Relaxed structures from a DFT study of SiClF adsorbed on Si-terminated hexagonal MoSi2(10-11)

They can include metastable forms and reference structures, such as a clean host or a free molecule. Learned potentials proposed many of the starting structures, and made any amorphous part.

A slab (ClFMo18Si43), relaxed in rev-vdW-DF2 with the first 27 atoms held:
63
Lattice="10.3614 0 0 -1.1248 10.3002 0 0 0 22.5" pbc="T T F"
Si 4.466 0.665 6
Si 9.451 2.389 6.018
Si 7.545 4.098 6
Si 2.169 5.822 6.018
Si 0.262 7.532 6
Si 5.248 9.255 6.018
Si 1.502 1.751 6.596
Si 4.58 5.184 6.596
Si 7.659 8.617 6.596
Si 7.383 1.099 7.139
Mo 5.476 2.832 7.148
Si 0.1 4.532 7.139
Mo 8.555 6.265 7.148
Si 3.179 7.965 7.139
Mo 1.273 9.699 7.148
Mo 9.818 0.487 7.717
Mo 2.536 3.92 7.717
Mo 5.614 7.354 7.717
Si 3.408 1.566 8.296
Mo 8.417 3.292 8.287
Si 6.487 4.999 8.296
Mo 1.134 6.726 8.287
Si -0.796 8.433 8.296
Mo 4.213 10.159 8.287
Si 0.491 2.657 8.839
Si 3.57 6.09 8.839
Si 6.649 9.524 8.839
Si 1.388 0.371 9.373
Si 6.369 2.101 9.418
Si 4.473 3.803 9.374
Si 9.451 5.523 9.416
Si 7.539 7.254 9.357
Si 2.156 8.967 9.427
Si 8.769 1.475 10.08
Si 1.488 4.912 10.061
Si 4.56 8.34 10.081
Mo 2.342 2.56 10.484
Mo 5.451 5.983 10.511
Mo 8.501 9.421 10.475
Si 4.262 0.825 10.573
Si 7.342 4.274 10.619
Si 0.066 7.703 10.603
Mo 9.775 3.627 11.14
Mo 6.694 0.193 11.172
Mo 2.499 7.052 11.158
Mo 5.239 3.017 11.607
Mo 8.362 6.514 11.646
Mo 1.05 9.926 11.611
Si 3.353 4.697 11.844
Si 6.462 8.157 11.839
Si 0.309 1.288 11.853
Si 7.659 2.377 12.216
Si 0.414 5.791 12.211
Si 3.439 9.293 12.24
Si 8.764 0.04 12.83
Si 3.199 1.735 12.826
Si 4.502 6.96 12.799
Si 9.377 8.678 12.838
Si 1.454 3.463 12.859
Si 5.854 5.008 12.973
Si 7.853 5.99 14.001
F 7.399 7.071 15.114
Cl 8.777 4.544 15.184

A slab (ClFMo18Si43), relaxed in rev-vdW-DF2 with the first 27 atoms held:
63
Lattice="10.3614 0 0 -1.1248 10.3002 0 0 0 22.5" pbc="T T F"
Si 4.466 0.665 6
Si 9.451 2.389 6.018
Si 7.545 4.098 6
Si 2.169 5.822 6.018
Si 0.262 7.532 6
Si 5.248 9.255 6.018
Si 1.502 1.751 6.596
Si 4.58 5.184 6.596
Si 7.659 8.617 6.596
Si 7.383 1.099 7.139
Mo 5.476 2.832 7.148
Si 0.1 4.532 7.139
Mo 8.555 6.265 7.148
Si 3.179 7.965 7.139
Mo 1.273 9.699 7.148
Mo 9.818 0.487 7.717
Mo 2.536 3.92 7.717
Mo 5.614 7.354 7.717
Si 3.408 1.566 8.296
Mo 8.417 3.292 8.287
Si 6.487 4.999 8.296
Mo 1.134 6.726 8.287
Si -0.796 8.433 8.296
Mo 4.213 10.159 8.287
Si 0.491 2.657 8.839
Si 3.57 6.09 8.839
Si 6.649 9.524 8.839
Si 4.462 3.806 9.349
Si 1.39 0.373 9.363
Si 6.359 2.099 9.439
Si 9.449 5.538 9.427
Si 7.547 7.24 9.375
Si 2.163 8.956 9.425
Si 8.765 1.485 10.086
Si 1.497 4.912 10.078
Si 4.578 8.342 10.1
Mo 2.385 2.552 10.487
Mo 5.427 5.974 10.467
Mo 8.465 9.43 10.503
Si 4.241 0.776 10.573
Si 7.37 4.28 10.568
Si 0.065 7.706 10.571
Mo 9.825 3.632 11.187
Mo 2.51 7.054 11.176
Mo 6.665 0.206 11.25
Mo 5.295 3.071 11.625
Mo 8.338 6.483 11.609
Mo 1.026 9.908 11.577
Si 0.276 1.248 11.841
Si 3.402 4.725 11.819
Si 6.458 8.143 11.883
Si 7.772 2.491 12.236
Si 0.378 5.887 12.236
Si 3.349 9.169 12.443
Si 1.55 3.505 12.844
Si 6.312 5.195 12.829
Si 4.581 6.851 12.805
Si 9.394 8.582 12.828
Si 8.782 0.032 12.914
Si 3.02 1.622 12.855
Si 5.647 1.297 13.275
Cl 3.354 9.194 14.623
F 6.102 1.42 14.813

A slab (ClFMo18Si43), relaxed in rev-vdW-DF2 with the first 27 atoms held:
63
Lattice="10.3614 0 0 -1.1248 10.3002 0 0 0 22.5" pbc="T T F"
Si 4.466 0.665 6
Si 9.451 2.389 6.018
Si 7.545 4.098 6
Si 2.169 5.822 6.018
Si 0.262 7.532 6
Si 5.248 9.255 6.018
Si 1.502 1.751 6.596
Si 4.58 5.184 6.596
Si 7.659 8.617 6.596
Si 7.383 1.099 7.139
Mo 5.476 2.832 7.148
Si 0.1 4.532 7.139
Mo 8.555 6.265 7.148
Si 3.179 7.965 7.139
Mo 1.273 9.699 7.148
Mo 9.818 0.487 7.717
Mo 2.536 3.92 7.717
Mo 5.614 7.354 7.717
Si 3.408 1.566 8.296
Mo 8.417 3.292 8.287
Si 6.487 4.999 8.296
Mo 1.134 6.726 8.287
Si -0.796 8.433 8.296
Mo 4.213 10.159 8.287
Si 0.491 2.657 8.839
Si 3.57 6.09 8.839
Si 6.649 9.524 8.839
Si 1.394 0.37 9.373
Si 6.369 2.09 9.419
Si 4.46 3.821 9.356
Si 9.439 5.534 9.427
Si 7.547 7.238 9.372
Si 2.165 8.968 9.417
Si 8.77 1.479 10.06
Si 1.484 4.906 10.082
Si 4.565 8.342 10.08
Mo 2.372 2.548 10.512
Mo 5.422 5.99 10.472
Mo 8.498 9.428 10.484
Si 4.263 0.841 10.622
Si 7.348 4.272 10.601
Si 0.058 7.691 10.572
Mo 6.696 0.192 11.145
Mo 9.781 3.62 11.157
Mo 2.49 7.059 11.172
Mo 5.286 3.084 11.646
Mo 8.333 6.493 11.61
Mo 1.033 9.882 11.604
Si 0.272 1.264 11.847
Si 3.385 4.723 11.846
Si 6.467 8.152 11.85
Si 7.698 2.364 12.211
Si 0.36 5.859 12.241
Si 3.454 9.239 12.214
Si 1.417 3.524 12.801
Si 6.298 5.241 12.836
Si 4.56 6.905 12.827
Si 9.355 8.6 12.825
Si 8.738 0.029 12.86
Si 2.755 1.57 12.984
Si 4.813 2.449 13.991
F 5.563 1.229 14.749
Cl 4.349 3.704 15.578

A slab (ClFMo18Si43), relaxed in rev-vdW-DF2 with the first 27 atoms held:
63
Lattice="10.3614 0 0 -1.1248 10.3002 0 0 0 22.5" pbc="T T F"
Si 4.466 0.665 6
Si 9.451 2.389 6.018
Si 7.545 4.098 6
Si 2.169 5.822 6.018
Si 0.262 7.532 6
Si 5.248 9.255 6.018
Si 1.502 1.751 6.596
Si 4.58 5.184 6.596
Si 7.659 8.617 6.596
Si 7.383 1.099 7.139
Mo 5.476 2.832 7.148
Si 0.1 4.532 7.139
Mo 8.555 6.265 7.148
Si 3.179 7.965 7.139
Mo 1.273 9.699 7.148
Mo 9.818 0.487 7.717
Mo 2.536 3.92 7.717
Mo 5.614 7.354 7.717
Si 3.408 1.566 8.296
Mo 8.417 3.292 8.287
Si 6.487 4.999 8.296
Mo 1.134 6.726 8.287
Si -0.796 8.433 8.296
Mo 4.213 10.159 8.287
Si 0.491 2.657 8.839
Si 3.57 6.09 8.839
Si 6.649 9.524 8.839
Si 1.393 0.372 9.374
Si 6.369 2.093 9.448
Si 4.46 3.796 9.381
Si 9.451 5.538 9.428
Si 7.55 7.237 9.377
Si 2.162 8.961 9.419
Si 8.792 1.467 10.064
Si 1.503 4.912 10.076
Si 4.592 8.338 10.068
Mo 2.365 2.555 10.478
Mo 5.423 5.977 10.489
Mo 8.491 9.416 10.487
Si 4.263 0.824 10.561
Si 7.358 4.294 10.567
Si 0.07 7.699 10.58
Mo 9.815 3.623 11.16
Mo 2.502 7.054 11.166
Mo 6.703 0.212 11.302
Mo 8.34 6.479 11.617
Mo 1.06 9.909 11.612
Mo 5.289 3.024 11.662
Si 0.285 1.25 11.863
Si 3.426 4.721 11.851
Si 6.467 8.13 11.859
Si 7.778 2.517 12.215
Si 0.373 5.858 12.23
Si 3.44 9.189 12.169
Si 3.054 1.7 12.816
Si 1.532 3.523 12.832
Si 9.415 8.585 12.825
Si 6.281 5.158 12.85
Si 4.59 6.89 12.859
Si 7.684 10.282 12.874
Si 5.791 1.258 13.467
F 5.082 0.405 14.669
Cl 7.274 2.157 14.832
